Relaxed structures from a DFT study of one Ag atom on free-standing monolayer h-BN with a six-atom hole (one ring) whose 6 rim atoms each carry one H

They can include metastable forms and reference structures, such as a clean host or a free molecule. Learned potentials proposed many of the starting structures, and made any amorphous part.

A slab (AgB33H6N33, net moment 1 μB), relaxed in r2SCAN+rVV10:
73
Lattice="14.9964 0 0 -7.4982 12.9873 0 0 0 14" pbc="T T F"
H 1.488 0.866 5.807
B 2.514 1.456 6.039
H -0.032 1.946 6.047
H -5.831 11.993 6.004
N 3.739 0.72 6.098
N -0.021 2.949 6.109
N 2.488 2.885 6.109
B 1.232 3.616 6.134
N -4.958 11.501 6.075
B -3.754 12.254 6.114
N 6.233 0.717 6.243
B 4.989 1.44 6.189
N 4.983 2.882 6.218
B -1.272 3.614 6.216
B 3.737 3.608 6.194
N 3.733 5.047 6.247
N 1.235 5.054 6.213
N -3.762 9.366 6.241
B -5.009 10.086 6.189
B -2.514 10.093 6.238
N -2.508 11.537 6.199
B -1.264 12.259 6.246
N 8.727 0.717 6.329
H 13.487 0.859 6.339
B 7.48 1.438 6.291
B 9.972 1.441 6.345
B 12.449 1.456 6.332
N 7.479 2.881 6.295
N 9.976 2.882 6.325
N 12.471 2.881 6.278
B 6.232 3.603 6.271
B 8.727 3.603 6.312
B 11.222 3.607 6.303
N 6.23 5.044 6.293
N 8.728 5.044 6.308
N 11.226 5.047 6.297
N -1.272 5.054 6.258
B -2.52 5.77 6.286
B -0.019 5.771 6.251
B 2.483 5.771 6.252
B 4.981 5.766 6.289
B 7.479 5.763 6.307
B 9.978 5.766 6.301
N -2.517 7.21 6.288
N -0.018 7.212 6.283
N 2.481 7.21 6.298
N 4.981 7.207 6.324
N 7.48 7.206 6.313
N 9.98 7.206 6.287
B -3.765 7.928 6.277
B -1.267 7.932 6.285
B 1.231 7.932 6.302
B 3.729 7.929 6.329
B 6.23 7.923 6.334
B 8.73 7.923 6.287
N -1.266 9.373 6.278
N 1.23 9.373 6.324
N 8.727 9.367 6.253
B -0.018 10.095 6.299
B 7.481 10.061 6.308
H 7.484 11.259 6.311
N -0.018 11.538 6.296
B 1.229 12.26 6.332
N 11.226 0.723 6.375
N 3.726 9.367 6.364
N 6.235 9.368 6.36
B 2.479 10.094 6.355
B 4.974 10.09 6.397
N 2.473 11.538 6.367
B 3.723 12.257 6.404
N 4.925 11.506 6.453
H 5.795 12.008 6.488
Ag 1.199 0.679 8.193

A slab (AgB33H6N33, net moment 1 μB), relaxed in r2SCAN+rVV10:
73
Lattice="14.9964 0 0 -7.4982 12.9873 0 0 0 14" pbc="T T F"
H 1.485 0.858 5.804
B 2.512 1.452 6.021
H -0.032 1.941 6.024
H -5.834 11.992 6.03
N 3.738 0.716 6.076
B 4.989 1.436 6.145
N -0.021 2.945 6.079
N 2.488 2.881 6.074
B 1.232 3.612 6.096
B 3.737 3.604 6.145
N -4.96 11.499 6.084
B -3.755 12.25 6.099
N 6.233 0.713 6.189
B 7.48 1.435 6.227
N 4.983 2.878 6.165
N 7.479 2.877 6.229
N 12.471 2.878 6.231
B -1.272 3.61 6.174
B 6.232 3.599 6.209
B 8.727 3.599 6.247
B 11.222 3.603 6.247
N 3.733 5.044 6.188
N 6.23 5.04 6.229
N 8.728 5.041 6.246
N 11.226 5.043 6.241
N -1.272 5.05 6.208
N 1.234 5.051 6.162
B -2.52 5.766 6.233
B -0.019 5.767 6.198
B 2.482 5.767 6.194
B 4.981 5.763 6.227
B 7.479 5.76 6.247
B 9.978 5.762 6.245
N -2.517 7.206 6.238
N -0.018 7.208 6.225
N 2.481 7.207 6.235
N 9.979 7.203 6.242
B -3.766 7.924 6.234
B -1.267 7.928 6.232
B 1.231 7.928 6.24
B 8.73 7.919 6.249
N -3.762 9.362 6.21
N -1.266 9.369 6.226
N 8.726 9.363 6.234
B -5.009 10.083 6.178
B -2.514 10.089 6.2
B -0.018 10.091 6.24
N -2.508 11.533 6.165
N -0.018 11.535 6.235
B -1.264 12.256 6.195
N 8.727 0.714 6.262
N 11.225 0.72 6.318
H 13.487 0.856 6.307
B 9.972 1.437 6.281
B 12.449 1.452 6.287
N 9.976 2.879 6.261
N 4.98 7.203 6.263
N 7.48 7.202 6.263
B 3.729 7.925 6.267
B 6.229 7.92 6.283
N 1.23 9.37 6.259
N 3.726 9.363 6.303
N 6.235 9.364 6.32
B 2.479 10.091 6.291
B 4.973 10.086 6.347
B 7.481 10.057 6.289
H 7.484 11.254 6.308
N 2.472 11.535 6.303
B 1.228 12.256 6.267
B 3.722 12.253 6.346
N 4.924 11.503 6.401
H 5.793 12.005 6.442
Ag 1.224 0.711 8.196

A slab (AgB33H6N33, net moment 1 μB), relaxed in r2SCAN+rVV10:
73
Lattice="14.9964 0 0 -7.4982 12.9873 0 0 0 14" pbc="T T F"
H 7.497 11.247 5.811
B 7.497 10.063 6.043
H -5.802 12.022 6.03
H 5.798 12.022 6.016
N 6.246 9.37 6.104
N 8.747 9.37 6.108
B -4.989 10.093 6.128
B 4.985 10.092 6.121
N -4.939 11.512 6.095
N 4.935 11.511 6.084
N 4.996 7.212 6.242
N 7.497 7.212 6.218
N 9.997 7.212 6.245
B -3.748 7.933 6.248
B 3.745 7.933 6.245
B 6.245 7.928 6.191
B 8.748 7.928 6.193
N -3.744 9.371 6.207
N 3.741 9.371 6.203
B -2.497 10.099 6.243
B 2.494 10.099 6.239
N -2.491 11.543 6.246
N 2.488 11.543 6.242
B -3.738 12.263 6.201
B 3.735 12.263 6.193
N 3.752 0.727 6.26
N 6.25 0.722 6.284
N 8.743 0.722 6.282
N 11.241 0.727 6.253
H 1.493 0.858 6.319
H 13.501 0.858 6.309
B 5.005 1.446 6.287
B 7.497 1.444 6.292
B 9.988 1.446 6.284
B 2.529 1.459 6.312
B 12.465 1.459 6.306
N 5.001 2.887 6.31
N 7.497 2.887 6.299
N 9.993 2.887 6.308
B 3.754 3.611 6.33
B 6.249 3.609 6.301
B 8.744 3.609 6.301
B 11.239 3.611 6.328
N 3.75 5.052 6.318
N 6.248 5.05 6.288
N 8.745 5.051 6.288
N 11.243 5.052 6.319
B -2.502 5.774 6.323
B -0.002 5.774 6.346
B 2.499 5.774 6.322
B 4.998 5.771 6.285
B 7.497 5.77 6.267
B 9.995 5.771 6.286
N -2.501 7.214 6.293
N -0.002 7.216 6.317
N 2.497 7.214 6.291
B -1.25 7.936 6.296
B 1.247 7.936 6.295
N -1.249 9.378 6.277
N 1.246 9.378 6.276
B -0.002 10.1 6.281
N -0.002 11.543 6.282
B -1.247 12.265 6.275
B 1.244 12.265 6.273
N -0.002 2.949 6.435
N 2.506 2.884 6.356
N 12.488 2.884 6.353
B -1.253 3.615 6.386
B 1.25 3.615 6.387
N -1.255 5.057 6.355
N 1.252 5.058 6.355
H -0.002 1.945 6.469
Ag 7.485 11.605 8.189

A slab (AgB33H6N33, net moment 1 μB), relaxed in r2SCAN+rVV10:
73
Lattice="14.9964 0 0 -7.4982 12.9873 0 0 0 14" pbc="T T F"
H -5.805 12.01 5.927
N -4.94 11.51 6.031
H 1.487 0.869 6.084
B -4.994 10.094 6.139
H 7.489 11.264 6.063
B -3.741 12.265 6.142
N 3.748 0.73 6.18
B 2.527 1.467 6.179
N -3.749 9.375 6.232
N 8.74 9.375 6.173
B 7.492 10.064 6.164
N -2.496 11.546 6.232
N 6.245 0.726 6.29
N 8.738 0.726 6.345
B 5 1.449 6.26
B 7.491 1.448 6.328
H -0.009 1.949 6.346
N 2.5 2.889 6.271
N 4.995 2.89 6.298
N 7.491 2.891 6.338
N -0.007 2.954 6.338
B 1.244 3.62 6.312
B 3.749 3.615 6.3
B 6.244 3.612 6.326
N 1.247 5.062 6.327
N 3.745 5.055 6.324
N 6.243 5.054 6.331
N 8.74 5.054 6.339
B -2.507 5.779 6.344
B -0.006 5.779 6.339
B 2.494 5.779 6.326
B 4.993 5.775 6.326
B 7.492 5.773 6.324
B 9.99 5.776 6.331
N -2.506 7.219 6.322
N -0.006 7.221 6.334
N 2.493 7.219 6.328
N 4.993 7.216 6.318
N 7.492 7.216 6.292
N 9.992 7.216 6.291
B -3.753 7.937 6.284
B -1.255 7.94 6.32
B 1.243 7.94 6.33
B 3.741 7.937 6.319
B 6.241 7.932 6.29
B 8.743 7.932 6.256
N -1.254 9.382 6.3
N 1.242 9.382 6.328
N 3.738 9.376 6.313
N 6.246 9.377 6.253
B -2.502 10.102 6.253
B -0.006 10.104 6.316
B 2.49 10.103 6.327
B 4.985 10.099 6.289
N -0.007 11.547 6.316
N 2.484 11.547 6.336
N 4.936 11.516 6.306
H 5.805 12.021 6.308
B -1.252 12.269 6.283
B 1.239 12.269 6.335
B 3.733 12.266 6.336
N 11.236 0.732 6.357
H 13.497 0.865 6.355
B 9.983 1.45 6.359
B 12.457 1.466 6.36
N 9.987 2.892 6.364
N 12.482 2.891 6.368
B -1.258 3.621 6.356
B 8.738 3.613 6.35
B 11.233 3.616 6.365
N -1.26 5.063 6.35
N 11.238 5.056 6.352
Ag -7.152 12.759 8.073

A slab (B33H6N33), relaxed in r2SCAN+rVV10:
72
Lattice="14.9964 0 0 -7.4982 12.9873 0 0 0 14" pbc="T T F"
N 3.736 0.723 6.988
N 6.234 0.717 6.996
N 8.727 0.717 7.004
N 11.225 0.723 7.013
H 1.477 0.858 6.975
H 13.483 0.858 7.017
B 4.989 1.441 6.991
B 7.48 1.439 6.999
B 9.972 1.441 7.007
B 2.513 1.456 6.982
B 12.448 1.456 7.012
H -0.018 1.941 6.99
N -0.018 2.945 6.992
N 2.49 2.881 6.986
N 4.984 2.883 6.991
N 7.48 2.882 6.999
N 9.976 2.883 7.006
N 12.471 2.881 7.007
B -1.269 3.612 7
B 1.233 3.612 6.99
B 3.738 3.607 6.99
B 6.233 3.604 6.996
B 8.727 3.604 7.003
B 11.222 3.607 7.006
N 3.734 5.047 6.994
N 6.231 5.045 6.999
N 8.729 5.045 7.004
N 11.227 5.047 7.006
N -1.271 5.053 7.002
N 1.236 5.053 6.994
B -2.519 5.77 7.004
B -0.018 5.77 6.999
B 2.483 5.77 6.995
B 4.982 5.766 6.999
B 7.48 5.764 7.003
B 9.979 5.766 7.006
N -2.517 7.21 7.005
N -0.018 7.212 7
N 2.481 7.21 6.999
N 4.981 7.206 7.003
N 7.48 7.206 7.007
N 9.98 7.206 7.007
B -3.765 7.928 7.006
B -1.267 7.932 7.002
B 1.231 7.932 7
B 3.729 7.928 7.003
B 6.23 7.923 7.008
B 8.731 7.923 7.008
N -3.762 9.367 7.005
N -1.266 9.373 7.002
N 1.23 9.373 7.002
N 3.726 9.367 7.008
N 6.234 9.367 7.014
N 8.727 9.367 7.01
B -5.009 10.089 7.005
B -2.514 10.094 7.001
B -0.018 10.095 7.001
B 2.479 10.094 7.006
B 4.973 10.089 7.014
B 7.48 10.059 7.015
H 7.48 11.255 7.021
N -4.961 11.506 6.998
N -2.508 11.538 6.997
N -0.018 11.538 7
N 2.472 11.538 7.008
N 4.925 11.506 7.02
H -5.831 12.009 6.996
H 5.795 12.009 7.025
B -3.758 12.257 6.993
B -1.264 12.26 6.997
B 1.228 12.26 7.004
B 3.722 12.257 7.014
